Relaxed point defects in HgIn4As4Se (R3m)

Each is one defect in a periodic cell, named by the atoms that it adds and removes. Nearby atoms may have rearranged, and its site needn't be the most stable one. Unless it was free, the lattice is the bulk crystal's, which may come from another functional.

One Se vacancy (As28Hg7In28Se6, charge +2), relaxed in r2SCAN+rVV10:
69
Lattice="-8.6085 -7.4552 0 2.1521 -11.1828 0 0 -2.4851 17.6427" pbc="T T T"
Hg -2.106 -11.169 0.047
Hg -4.344 -7.472 0.015
Hg 2.111 -11.219 0.057
Hg -2.146 -3.718 0.057
Hg -3.882 -15.16 0.16
Hg -6.441 -10.702 0.18
Hg -0.432 -7.663 0.179
As -6.453 -18.672 2.595
As -4.319 -14.904 2.629
As -6.459 -11.186 2.647
As -2.135 -11.149 2.588
As -4.314 -7.454 2.576
As 0.006 -7.442 2.644
As -2.196 -3.72 2.598
In -6.452 -16.209 3.428
In -4.256 -12.41 3.427
In -0.042 -4.945 3.436
In -0.005 -12.43 3.451
In -6.435 -8.698 3.488
In -2.163 -8.685 3.477
In -4.315 -4.999 3.477
As -6.457 -16.15 6.062
As -4.309 -12.421 6.06
As -0.006 -12.416 6.078
As -6.462 -8.684 6.107
As -2.16 -8.692 6.099
As -4.309 -4.969 6.099
As -0.003 -4.968 6.067
In -6.451 -13.676 6.916
In -2.15 -13.667 6.923
In -4.303 -9.95 6.931
In 0.011 -9.941 6.93
In -2.144 -6.213 6.936
In -0.004 -2.494 6.922
In -4.307 -17.392 6.952
As -4.305 -17.388 9.589
As -6.456 -13.671 9.561
As -2.138 -13.656 9.561
As -4.306 -9.94 9.564
As 0.008 -9.935 9.572
As -2.164 -6.202 9.571
As -0.004 -2.502 9.557
In -6.448 -18.669 10.394
In -4.278 -14.9 10.403
In -6.446 -11.193 10.4
In -2.144 -11.181 10.402
In -4.299 -7.469 10.411
In -0.008 -7.452 10.4
In -2.146 -3.733 10.431
As -6.465 -11.153 13.046
As -2.173 -11.201 13.048
As -6.46 -18.697 13.069
As -4.248 -14.883 13.077
As -4.271 -7.465 13.057
As -0.042 -7.421 13.077
As -2.155 -3.728 13.076
In -6.444 -16.164 13.451
In -2.115 -16.199 13.917
In -4.338 -12.398 13.905
In -0.042 -12.44 13.906
In -2.144 -8.757 13.913
In -6.4 -8.688 13.909
In 0.025 -4.935 13.906
Se -2.135 -16.115 16.523
Se -4.269 -12.441 16.511
Se 0.028 -12.414 16.512
Se -6.512 -8.725 16.515
Se -2.196 -8.671 16.519
Se -0.016 -4.99 16.513

One Se vacancy (As28Hg7In28Se6, charge -2), loosely relaxed in r2SCAN+rVV10:
69
Lattice="-8.6085 -7.4552 0 2.1521 -11.1828 0 0 -2.4851 17.6427" pbc="T T T"
As -4.367 -14.874 2.168
As -0.014 -7.443 2.376
As -6.458 -18.61 2.545
As -6.493 -11.191 2.49
As -2.174 -11.167 2.556
As -4.312 -7.469 2.56
As -2.14 -3.738 2.557
In -4.384 -4.926 3.249
In -6.453 -16.078 3.299
In -4.348 -12.492 3.305
In 0.006 -12.425 3.374
In -6.466 -8.73 3.379
In -2.096 -8.675 3.388
In 0.024 -5.045 3.429
As -6.442 -16.143 5.992
As -4.312 -12.447 6
As -6.461 -8.705 6.05
As -4.307 -4.968 5.972
As -0.003 -12.419 6.054
As -2.146 -8.693 6.062
As -0.007 -4.969 6.091
In -4.287 -17.395 6.908
In -6.449 -13.692 6.95
In -2.156 -13.687 6.92
In -4.296 -9.969 6.913
In 0.029 -9.932 6.939
In -2.154 -6.22 6.967
In 0.004 -2.484 6.961
As -4.288 -17.401 9.565
As -6.45 -13.685 9.606
As -2.151 -13.682 9.584
As -4.289 -9.95 9.577
As 0.011 -9.94 9.605
As -2.103 -6.236 9.648
As 0.019 -2.465 9.613
In -6.431 -18.621 10.524
In -4.295 -14.942 10.511
In -6.432 -11.2 10.483
In -2.137 -11.209 10.503
In -4.285 -7.465 10.492
In -2.128 -3.733 10.482
In 0.071 -7.506 10.638
As -6.424 -11.239 13.121
As -4.284 -7.458 13.131
As -2.093 -3.731 13.12
As -6.409 -18.59 13.17
As -4.334 -14.966 13.152
As -2.121 -11.201 13.152
As 0.213 -7.611 13.328
In -2.112 -16.126 13.964
In -4.255 -12.493 14.001
In 0.081 -12.433 14.018
In -6.446 -8.767 13.971
In -2.105 -8.687 14.01
In 0.032 -5.071 13.982
In -6.149 -16.334 14.661
Se -2.129 -16.007 16.565
Se -4.537 -12.7 16.599
Se 0.06 -12.046 16.61
Se -2.32 -8.805 16.597
Se -6.434 -8.661 16.571
Se -0.089 -4.909 16.576
Hg -4.765 -17.046 17.04
Hg 0.371 -9.154 17.382
Hg -6.851 -14.228 17.544
Hg 2.098 -13.572 17.592
Hg -2.054 -13.461 17.612
Hg -4.477 -10.21 17.637
Hg -2.262 -6.28 17.609

One Se vacancy (As28Hg7In28Se6, charge -1, atomic moments summing to 0.6 μB), loosely relaxed in r2SCAN+rVV10:
69
Lattice="-8.6085 -7.4552 0 2.1521 -11.1828 0 0 -2.4851 17.6427" pbc="T T T"
As -4.375 -14.864 2.197
As 0.013 -7.426 2.414
As -6.493 -11.211 2.527
As -2.176 -11.168 2.543
As -4.321 -7.444 2.543
As -2.154 -3.718 2.549
As -6.468 -18.613 2.553
In -6.432 -16.091 3.331
In -4.329 -12.49 3.34
In -2.12 -8.675 3.35
In -4.379 -4.913 3.267
In -0.008 -12.417 3.398
In -6.468 -8.719 3.363
In -0.01 -5.019 3.446
As -6.442 -16.145 6.008
As -4.304 -12.442 6.017
As -6.455 -8.709 6.034
As -2.138 -8.678 6.027
As -4.313 -4.962 5.98
As -0.008 -12.421 6.068
As -0.008 -4.962 6.097
In -4.286 -17.404 6.907
In -6.447 -13.687 6.944
In -2.156 -13.691 6.945
In -4.282 -9.957 6.899
In 0.02 -9.93 6.929
In -2.158 -6.217 6.958
In 0.009 -2.475 6.961
As -4.279 -17.41 9.565
As -6.447 -13.681 9.599
As -2.152 -13.695 9.605
As -4.278 -9.951 9.563
As 0.008 -9.946 9.593
As -2.104 -6.238 9.636
As 0.017 -2.464 9.615
In -6.43 -18.614 10.511
In -4.306 -14.954 10.508
In -6.427 -11.193 10.467
In -2.134 -11.215 10.494
In -4.275 -7.477 10.487
In -2.123 -3.743 10.482
In 0.073 -7.509 10.594
As -6.425 -11.226 13.108
As -2.119 -11.206 13.144
As -4.28 -7.469 13.13
As -2.1 -3.74 13.128
As -6.416 -18.6 13.166
As -4.327 -14.967 13.162
As 0.178 -7.592 13.286
In -2.115 -16.146 13.969
In -4.26 -12.482 13.984
In 0.073 -12.442 14.013
In -6.445 -8.757 13.969
In -2.108 -8.702 14.005
In 0.039 -5.061 13.966
In -6.244 -16.294 14.551
Se -2.232 -16.057 16.571
Se -4.518 -12.621 16.591
Se 0.07 -12.139 16.615
Se -2.174 -8.798 16.608
Se -6.466 -8.599 16.57
Se -0.052 -4.984 16.572
Hg -4.905 -16.998 17.122
Hg 0.473 -9.312 17.449
Hg -6.761 -14.175 17.586
Hg 2.139 -13.63 17.608
Hg -2.088 -13.501 17.598
Hg -4.436 -10.106 17.613
Hg -2.299 -6.27 17.604

One As vacancy (As27Hg7In28Se7, charge +3), relaxed in r2SCAN+rVV10:
69
Lattice="-8.6085 -7.4552 0 2.1521 -11.1828 0 0 -2.4851 17.6427" pbc="T T T"
As -4.25 -14.929 2.501
As -6.523 -11.23 2.521
As -2.216 -11.142 2.539
As -4.244 -7.42 2.531
As -0.015 -7.448 2.504
As -2.138 -3.752 2.505
In -4.344 -12.451 3.428
In -2.106 -8.687 3.496
In -4.275 -4.976 3.48
In -0.042 -4.988 3.503
In -6.437 -15.666 3.625
In -0.448 -12.67 3.625
In -6.001 -8.959 3.618
As -6.457 -16.162 6.146
As -4.312 -12.42 6.067
As 0.019 -12.398 6.137
As -6.49 -8.672 6.131
As -2.194 -8.682 6.107
As 0.002 -5.003 6.108
As -4.281 -4.93 6.092
In -4.246 -17.362 6.975
In -6.428 -13.657 7.017
In -2.165 -13.646 7.004
In -4.318 -9.964 6.996
In -0.046 -9.905 6.98
In -2.158 -6.212 6.996
In 0 -2.544 6.972
As -4.306 -17.395 9.593
As -6.459 -13.662 9.628
As -2.151 -13.658 9.616
As -4.315 -9.941 9.611
As 0.003 -9.939 9.596
As -2.159 -6.201 9.611
As 0.001 -2.481 9.591
In -6.447 -18.648 10.449
In -4.295 -14.922 10.443
In -2.144 -11.178 10.447
In -4.3 -7.461 10.444
In -0.005 -7.463 10.442
In -6.461 -11.184 10.472
In -2.138 -3.725 10.459
As -6.454 -18.659 13.095
As -4.3 -14.916 13.073
As -6.469 -11.174 13.112
As -2.167 -11.174 13.081
As -0.001 -7.479 13.077
As -4.286 -7.448 13.079
As -2.132 -3.718 13.101
In -6.44 -16.176 13.868
In -2.132 -16.15 13.872
In -4.309 -12.441 13.87
In -0.021 -12.418 13.906
In -6.418 -8.687 13.909
In -2.145 -8.708 13.919
In 0.011 -5.018 13.899
Se -2.195 -16.209 16.497
Se -6.468 -16.077 16.494
Se -4.211 -12.465 16.497
Se -2.155 -8.713 16.538
Se 0.001 -5.079 16.547
Se -0.067 -12.379 16.559
Se -6.352 -8.671 16.558
Hg 0.018 -2.503 16.74
Hg -4.415 -17.34 17.581
Hg -2.125 -13.823 17.63
Hg -6.313 -13.601 17.612
Hg -4.226 -10.067 17.616
Hg 0.057 -9.854 17.574
Hg -2.249 -6.246 17.578

One As vacancy (As27Hg7In28Se7, charge -3), relaxed in r2SCAN+rVV10:
69
Lattice="-8.6085 -7.4552 0 2.1521 -11.1828 0 0 -2.4851 17.6427" pbc="T T T"
As -6.467 -18.624 2.506
As -2.152 -11.166 2.507
As -4.302 -7.445 2.515
As -2.168 -3.724 2.534
As -4.297 -14.92 2.563
As -6.461 -11.166 2.561
As -0.008 -7.466 2.551
In -6.453 -16.164 3.439
In -4.29 -12.431 3.398
In -0.004 -12.424 3.403
In -6.452 -8.677 3.396
In -2.154 -8.704 3.432
In -0.004 -4.981 3.386
In -4.297 -4.991 3.453
As -6.474 -8.684 6.046
As -0.003 -4.987 6.038
As -6.465 -16.161 6.092
As -4.301 -12.427 6.06
As -0.023 -12.425 6.059
As -2.156 -8.708 6.087
As -4.324 -4.994 6.111
In -0.004 -2.505 6.921
In -6.45 -13.673 6.974
In -2.154 -13.693 7
In 0.005 -9.96 7.032
In -4.323 -9.942 6.965
In -2.136 -6.224 6.983
In -4.331 -17.424 7.055
As -0.001 -2.527 9.531
As -6.453 -13.703 9.61
As -2.177 -13.706 9.641
As -4.34 -9.935 9.592
As -2.119 -6.248 9.618
As -4.446 -17.506 9.69
As 0.093 -10.046 9.666
In -4.322 -15.01 10.535
In -6.485 -11.221 10.507
In -2.165 -11.171 10.475
In 0.027 -7.555 10.535
In -4.318 -7.43 10.482
In -2.109 -3.755 10.5
In -6.475 -18.914 10.984
As 0.106 -14.654 13.132
As -2.237 -11.213 13.109
As -6.496 -10.943 13.141
As -4.253 -7.332 13.109
As -4.514 -15.054 13.184
As 0.174 -7.56 13.179
In 0.36 -11.862 13.53
In -6.789 -8.151 13.608
In -2.099 -15.974 13.849
In -2.133 -8.68 13.848
In -4.448 -12.459 13.878
In 0.033 -4.971 13.855
In -6.471 -16.878 14.092
Se 0.023 -12.417 16.301
Se -6.449 -8.695 16.355
Se -2.165 -16.153 16.506
Se -4.291 -12.41 16.516
Se -2.102 -8.709 16.508
Se -0.001 -4.923 16.516
Se -6.45 -16.124 16.657
Hg -6.461 -20.986 17.555
Hg -4.323 -17.52 17.618
Hg -2.052 -13.652 17.552
Hg -6.459 -13.595 17.624
Hg 0.043 -10.089 17.613
Hg -4.325 -9.872 17.556
Hg -2.143 -6.222 17.578

One As vacancy (As27Hg7In28Se7, charge +1), relaxed in r2SCAN+rVV10:
69
Lattice="-8.6085 -7.4552 0 2.1521 -11.1828 0 0 -2.4851 17.6427" pbc="T T T"
Hg 2.016 -11.121 1.606
As -4.27 -14.945 2.401
As -6.499 -11.231 2.405
As -4.233 -7.382 2.441
As -0.016 -7.45 2.427
As -2.093 -3.766 2.421
As -2.19 -11.184 2.464
In -4.345 -12.468 3.346
In -6.448 -15.882 3.436
In -0.186 -12.556 3.4
In -2.12 -8.712 3.398
In 0.012 -4.978 3.44
In -4.273 -4.932 3.407
In -6.105 -8.879 3.45
As -6.451 -16.176 6.037
As -4.308 -12.418 5.999
As 0.04 -12.391 6.007
As -6.475 -8.676 6.033
As -2.168 -8.684 6.04
As -4.274 -4.94 6.041
As 0.003 -4.996 6.066
In -4.259 -17.375 6.925
In -6.426 -13.676 6.934
In -2.139 -13.64 6.902
In -4.297 -9.954 6.93
In -0.017 -9.922 6.94
In 0.005 -2.515 6.921
In -2.153 -6.224 6.966
As -2.141 -13.646 9.544
As -4.304 -17.394 9.563
As -6.451 -13.668 9.569
As -4.305 -9.94 9.573
As 0.005 -9.923 9.577
As -2.17 -6.213 9.604
As -0.002 -2.474 9.556
In -4.281 -14.911 10.434
In -6.457 -11.186 10.447
In -6.449 -18.643 10.46
In -2.134 -11.185 10.464
In -4.317 -7.473 10.489
In 0.007 -7.444 10.47
In -2.146 -3.725 10.451
As -6.462 -18.656 13.105
As -4.3 -14.917 13.074
As -6.469 -11.189 13.089
As -2.135 -11.198 13.113
As -4.336 -7.486 13.138
As -0.005 -7.439 13.115
As -2.155 -3.736 13.095
In -6.452 -16.169 13.921
In -2.147 -16.175 13.938
In -4.304 -12.437 13.923
In -2.145 -8.714 13.937
In 0.016 -12.459 14.013
In -6.482 -8.739 14.033
In 0.002 -4.969 14.006
Se -6.448 -16.147 16.531
Se -4.299 -12.411 16.536
Se -2.141 -8.709 16.55
Se -2.155 -16.16 16.55
Se 0.228 -12.599 16.627
Se -6.747 -8.874 16.646
Se -0.004 -4.66 16.608
Hg -4.262 -17.563 17.416
Hg -6.593 -13.613 17.421
Hg 0.015 -10.104 17.449
Hg -2 -6.165 17.443
Hg -2.073 -13.579 17.507
Hg -4.433 -9.86 17.476

One As vacancy (As27Hg7In28Se7, charge -1), relaxed in r2SCAN+rVV10:
69
Lattice="-8.6085 -7.4552 0 2.1521 -11.1828 0 0 -2.4851 17.6427" pbc="T T T"
Hg -4.227 -14.99 0.016
Hg -2.042 -3.675 0.045
Hg -7.877 -7.815 1.144
As -6.455 -11.239 2.476
As -0.046 -7.451 2.526
As -4.184 -7.278 2.494
As -4.561 -15.181 2.573
As -2.262 -11.269 2.561
As -2.081 -3.384 2.611
In -6.244 -8.728 3.244
In -2.189 -8.743 3.35
In -6.811 -16.648 3.357
In -4.414 -12.637 3.368
In 0.217 -11.884 3.354
In -0.055 -4.921 3.366
In -4.287 -4.765 3.361
As -6.518 -8.655 5.91
As -6.518 -16.175 6.005
As -4.339 -12.433 6.017
As -0.025 -12.377 6.011
As -2.164 -8.697 6.024
As -0.027 -4.959 6.025
As -4.321 -4.937 6.024
In -4.341 -9.924 6.84
In -4.336 -17.375 6.88
In -6.484 -13.69 6.882
In -2.155 -13.646 6.905
In -2.173 -6.218 6.899
In -0.035 -2.466 6.876
In -0.019 -9.948 6.996
As -4.319 -17.399 9.539
As -6.468 -13.675 9.54
As -4.321 -9.935 9.513
As -0.006 -2.475 9.533
As -2.158 -13.651 9.561
As -0.017 -9.92 9.626
As -2.167 -6.202 9.557
In -4.304 -14.92 10.432
In -6.456 -11.191 10.419
In -4.311 -7.467 10.436
In -2.15 -3.723 10.447
In -6.458 -18.649 10.458
In -2.167 -11.182 10.464
In -0.005 -7.431 10.471
As -6.462 -18.653 13.101
As -4.3 -14.908 13.081
As -6.458 -11.186 13.066
As -2.146 -11.176 13.12
As -4.311 -7.465 13.085
As 0.011 -7.427 13.114
As -2.159 -3.722 13.097
In -6.442 -16.17 13.948
In -2.15 -16.174 13.961
In -4.302 -12.426 13.96
In 0.006 -12.439 14.036
In -6.449 -8.723 13.98
In -2.134 -8.686 13.959
In 0.006 -4.951 14.003
Se -6.454 -16.21 16.542
Se -2.151 -16.162 16.566
Se 0.218 -12.602 16.625
Se -4.294 -12.415 16.561
Se -6.589 -8.768 16.572
Se -2.095 -8.65 16.56
Se 0.017 -4.786 16.596
Hg -6.542 -13.713 17.519
Hg -4.338 -9.863 17.546
Hg -2.05 -13.587 17.638
Hg -0.015 -10.14 17.595

One As vacancy (As27Hg7In28Se7, charge -2, atomic moments summing to 0.6 μB), relaxed in r2SCAN+rVV10:
69
Lattice="-8.6085 -7.4552 0 2.1521 -11.1828 0 0 -2.4851 17.6427" pbc="T T T"
Hg -4.239 -15.026 0.037
Hg 0.016 -7.636 0.013
Hg -2.045 -3.693 0.048
Hg -8.244 -7.832 1.031
As -6.45 -11.097 2.544
As -4.191 -7.291 2.523
As -4.542 -15.146 2.604
As -2.252 -11.254 2.561
As 0.061 -7.495 2.586
As -2.06 -3.414 2.612
In -6.471 -8.471 3.194
In 0.255 -11.885 3.262
In -2.157 -8.725 3.334
In -0.001 -4.933 3.349
In -6.679 -16.753 3.42
In -4.426 -12.575 3.358
In -4.268 -4.776 3.353
As -6.49 -8.659 5.916
As -4.329 -12.428 6.018
As -0.01 -12.384 5.957
As -2.145 -8.695 6.017
As -4.317 -4.943 6.03
As -0.014 -4.946 6.025
As -6.489 -16.16 6.057
In -4.327 -9.917 6.837
In -4.319 -17.398 6.9
In -6.475 -13.672 6.893
In -2.137 -13.642 6.885
In -2.158 -6.214 6.886
In -0.019 -2.444 6.866
In -0.003 -9.964 6.967
As -6.463 -13.669 9.549
As -2.158 -13.651 9.548
As -4.31 -9.939 9.52
As -2.161 -6.203 9.549
As -0.007 -2.477 9.529
As -4.307 -17.403 9.56
As -0.016 -9.939 9.604
In -4.297 -14.919 10.433
In -6.451 -11.183 10.419
In -4.298 -7.473 10.442
In -0.003 -7.451 10.439
In -2.154 -3.722 10.439
In -6.457 -18.652 10.457
In -2.163 -11.188 10.474
As -6.46 -18.659 13.101
As -4.302 -14.914 13.082
As -6.464 -11.186 13.061
As -2.146 -11.195 13.126
As -4.307 -7.471 13.09
As 0.005 -7.468 13.076
As -2.161 -3.727 13.087
In 0.004 -4.994 13.947
In -6.444 -16.176 13.955
In -2.147 -16.177 13.97
In -4.313 -12.433 13.963
In 0.012 -12.449 14.049
In -6.449 -8.724 13.994
In -2.137 -8.704 13.965
Se -6.443 -16.197 16.547
Se 0.009 -4.863 16.525
Se -2.16 -16.168 16.573
Se 0.204 -12.598 16.635
Se -4.316 -12.404 16.559
Se -6.608 -8.798 16.575
Se -2.085 -8.68 16.564
Hg -6.549 -13.708 17.606
Hg -2.09 -13.575 17.637
Hg -4.348 -9.839 17.59

One Hg vacancy (As28Hg6In28Se7, charge -2), relaxed in r2SCAN+rVV10:
69
Lattice="-8.6085 -7.4552 0 2.1521 -11.1828 0 0 -2.4851 17.6427" pbc="T T T"
As -6.459 -18.638 2.134
As -4.343 -14.929 2.562
As -6.458 -11.152 2.55
As -2.13 -11.208 2.558
As -4.325 -7.462 2.56
As 0.019 -7.474 2.557
As -2.148 -3.709 2.562
In -6.457 -16.33 3.338
In 0.151 -12.362 3.335
In -6.589 -8.623 3.331
In -4.306 -12.438 3.362
In -2.148 -8.717 3.369
In -4.301 -4.973 3.373
In 0.014 -4.985 3.371
As -6.458 -16.166 6.02
As -4.308 -12.423 6.035
As 0.015 -12.414 6.017
As -6.469 -8.687 6.015
As -2.151 -8.697 6.047
As -4.307 -4.966 6.048
As -0.003 -4.968 6.047
In -4.304 -17.405 6.93
In -6.451 -13.689 6.905
In -2.133 -13.662 6.902
In 0.014 -9.95 6.932
In -4.309 -9.938 6.906
In -2.149 -6.22 6.931
In 0.009 -2.483 6.928
As -4.306 -17.391 9.586
As -6.457 -13.666 9.566
As -2.147 -13.656 9.565
As -4.312 -9.938 9.571
As 0.002 -9.93 9.589
As -2.16 -6.207 9.59
As -0.002 -2.48 9.582
In -6.45 -18.643 10.491
In -4.293 -14.909 10.471
In -6.452 -11.191 10.483
In -2.146 -11.183 10.476
In -4.303 -7.468 10.487
In 0.006 -7.45 10.482
In -2.148 -3.726 10.486
As -6.453 -18.65 13.128
As -4.304 -14.908 13.115
As -6.471 -11.179 13.12
As -2.154 -11.185 13.122
As -4.307 -7.455 13.131
As 0.003 -7.453 13.126
As -2.145 -3.721 13.124
In -6.446 -16.174 13.998
In -2.136 -16.152 14.001
In -4.312 -12.425 13.997
In -0.005 -12.427 14.049
In -2.142 -8.707 14.001
In -6.438 -8.705 14.056
In 0.004 -4.991 14.054
Se -2.168 -16.159 16.595
Se -6.46 -16.142 16.59
Se 0.216 -12.567 16.606
Se -4.299 -12.406 16.59
Se -6.701 -8.837 16.612
Se -2.145 -8.685 16.597
Se 0.002 -4.69 16.608
Hg -4.287 -17.568 17.617
Hg -6.604 -13.604 17.603
Hg -2.038 -13.568 17.616
Hg -0.016 -10.112 17.612
Hg -4.442 -9.833 17.618
Hg -1.997 -6.125 17.616

One Hg vacancy (As28Hg6In28Se7, charge -1, atomic moments summing to 0.6 μB), relaxed in r2SCAN+rVV10:
69
Lattice="-8.6085 -7.4552 0 2.1521 -11.1828 0 0 -2.4851 17.6427" pbc="T T T"
As -6.456 -18.654 2.121
As -4.345 -14.934 2.546
As -6.456 -11.153 2.535
As -2.129 -11.208 2.54
As -4.319 -7.461 2.543
As 0.023 -7.477 2.541
As -2.143 -3.709 2.545
In -6.587 -8.608 3.35
In -6.468 -16.334 3.355
In -4.311 -12.426 3.376
In 0.137 -12.348 3.355
In -2.152 -8.707 3.381
In -4.311 -4.963 3.387
In 0.008 -4.975 3.389
As -6.455 -16.167 6.022
As -4.305 -12.422 6.037
As 0.016 -12.412 6.023
As -6.465 -8.686 6.019
As -2.147 -8.694 6.046
As -4.302 -4.965 6.05
As 0 -4.967 6.052
In -4.303 -17.401 6.94
In -6.451 -13.687 6.914
In -2.135 -13.659 6.915
In -4.307 -9.934 6.915
In 0.009 -9.944 6.944
In -2.149 -6.217 6.944
In 0.008 -2.479 6.939
As -4.304 -17.391 9.589
As -6.455 -13.667 9.57
As -2.145 -13.656 9.571
As -4.311 -9.938 9.573
As 0.004 -9.928 9.594
As -2.159 -6.208 9.596
As -0.001 -2.479 9.586
In -6.449 -18.641 10.492
In -4.292 -14.908 10.473
In -6.453 -11.191 10.479
In -2.146 -11.181 10.475
In -4.305 -7.469 10.491
In 0.006 -7.448 10.487
In -2.148 -3.727 10.488
As -6.456 -18.651 13.129
As -4.305 -14.908 13.116
As -6.471 -11.182 13.117
As -2.154 -11.185 13.12
As -4.312 -7.459 13.135
As 0.002 -7.45 13.131
As -2.147 -3.723 13.124
In -6.45 -16.173 13.992
In -2.14 -16.155 13.994
In -4.313 -12.425 13.989
In -0.008 -12.429 14.041
In -2.145 -8.707 13.994
In -6.447 -8.711 14.051
In 0.003 -4.985 14.051
Se -2.164 -16.164 16.593
Se -6.46 -16.147 16.589
Se 0.222 -12.573 16.603
Se -4.297 -12.41 16.589
Se -6.703 -8.836 16.616
Se -2.143 -8.693 16.596
Se 0.002 -4.696 16.613
Hg -4.28 -17.564 17.604
Hg -6.596 -13.611 17.588
Hg -2.037 -13.574 17.594
Hg -0.008 -10.123 17.598
Hg -4.439 -9.838 17.599
Hg -1.998 -6.144 17.6

One In vacancy (As28Hg7In27Se7, charge -3), loosely relaxed in r2SCAN+rVV10:
69
Lattice="-8.6085 -7.4552 0 2.1521 -11.1828 0 0 -2.4851 17.6427" pbc="T T T"
As -6.469 -18.631 2.522
As -4.311 -14.902 2.509
As -6.462 -11.181 2.509
As -2.161 -11.184 2.527
As -4.308 -7.45 2.517
As 0.002 -7.444 2.509
As -2.146 -3.724 2.525
In -6.451 -16.151 3.403
In -4.31 -12.433 3.409
In 0 -12.433 3.41
In -6.458 -8.701 3.38
In -2.143 -8.703 3.38
In -4.298 -4.971 3.387
In 0.013 -4.977 3.416
As -6.46 -8.69 6.046
As -2.15 -8.687 6.046
As -6.462 -16.147 6.06
As -4.311 -12.418 6.069
As -0.012 -12.421 6.07
As -4.311 -4.967 6.053
As 0.002 -4.956 6.077
In -4.304 -17.399 6.979
In -6.451 -13.675 6.991
In -2.158 -13.679 6.983
In -4.297 -9.933 6.964
In 0.003 -9.94 6.981
In -2.145 -6.213 6.974
In 0.006 -2.473 6.98
As -4.334 -17.375 9.607
As -6.462 -13.687 9.619
As -2.182 -13.674 9.622
As -4.311 -9.925 9.601
As 0.007 -9.928 9.609
As -2.141 -6.216 9.613
As 0.001 -2.45 9.615
In -6.46 -11.202 10.498
In -2.138 -11.182 10.505
In -4.322 -7.432 10.505
In -2.145 -3.724 10.495
In -6.455 -18.629 10.638
In -4.31 -14.918 10.647
In 0.001 -7.467 10.625
As -6.456 -11.174 13.131
As -2.158 -11.191 13.14
As -4.309 -7.417 13.139
As -2.132 -3.718 13.131
As -6.449 -18.222 13.237
As -4.649 -15.102 13.25
As 0.31 -7.672 13.228
In -2.268 -16.042 13.867
In -4.294 -12.579 13.87
In 0.162 -12.35 13.857
In -6.585 -8.632 13.858
In -2.053 -8.623 13.864
In 0.01 -5.144 13.854
Se -6.453 -16.162 16.157
Se -2.168 -16.172 16.525
Se -4.349 -12.443 16.53
Se -0.012 -12.388 16.52
Se -6.456 -8.658 16.518
Se -2.128 -8.717 16.523
Se 0.042 -4.977 16.515
Hg -4.518 -17.269 17.563
Hg -6.459 -13.936 17.564
Hg -2.159 -13.679 17.568
Hg 2.147 -13.653 17.562
Hg -4.311 -9.945 17.564
Hg 0.22 -9.812 17.561
Hg -2.124 -6.215 17.564

One In vacancy (As28Hg7In27Se7, charge -2, atomic moments summing to 0.6 μB), loosely relaxed in r2SCAN+rVV10:
69
Lattice="-8.6085 -7.4552 0 2.1521 -11.1828 0 0 -2.4851 17.6427" pbc="T T T"
As -6.47 -18.63 2.53
As -4.31 -14.902 2.513
As -6.461 -11.186 2.512
As -2.159 -11.184 2.53
As -4.307 -7.451 2.519
As 0.004 -7.44 2.513
As -2.145 -3.723 2.527
In -6.452 -16.148 3.403
In -4.309 -12.433 3.411
In -0.002 -12.434 3.411
In -6.458 -8.702 3.375
In -2.143 -8.702 3.377
In -4.296 -4.969 3.382
In 0.011 -4.974 3.422
As -6.46 -8.695 6.04
As -2.151 -8.684 6.043
As -4.309 -4.967 6.048
As -6.464 -16.147 6.059
As -4.31 -12.42 6.069
As -0.016 -12.422 6.072
As 0 -4.952 6.081
In -4.302 -17.401 6.952
In -6.453 -13.674 6.979
In -2.161 -13.684 6.979
In -4.297 -9.934 6.954
In -0.002 -9.94 6.968
In -2.145 -6.213 6.967
In 0.004 -2.467 6.976
As -4.325 -17.38 9.584
As -6.471 -13.685 9.61
As -2.187 -13.679 9.625
As -4.311 -9.925 9.595
As -0.003 -9.925 9.6
As -2.14 -6.213 9.611
As -0.001 -2.445 9.621
In -6.458 -11.2 10.484
In -2.145 -11.186 10.493
In -4.318 -7.434 10.493
In -2.149 -3.723 10.488
In -6.454 -18.608 10.596
In -4.327 -14.932 10.612
In -0.005 -7.467 10.615
As -6.485 -11.174 13.122
As -2.178 -11.198 13.133
As -4.282 -7.412 13.13
As -2.132 -3.705 13.128
As -6.435 -18.268 13.214
As -4.651 -15.107 13.227
As 0.332 -7.682 13.217
In -2.274 -16.039 13.886
In -4.334 -12.555 13.909
In 0.113 -12.335 13.902
In -6.536 -8.618 13.896
In -2.039 -8.621 13.881
In -0.011 -5.146 13.882
Se -6.44 -16.171 16.132
Se -2.162 -16.17 16.527
Se -4.352 -12.449 16.542
Se 0 -12.381 16.539
Se -6.453 -8.655 16.532
Se -2.116 -8.72 16.526
Se 0.052 -4.986 16.522
Hg -4.518 -17.25 17.578
Hg -6.459 -13.965 17.58
Hg -2.157 -13.681 17.581
Hg -4.3 -9.937 17.574
Hg 0.237 -9.795 17.577
Hg -2.118 -6.218 17.574
Hg 0.001 -2.479 17.579
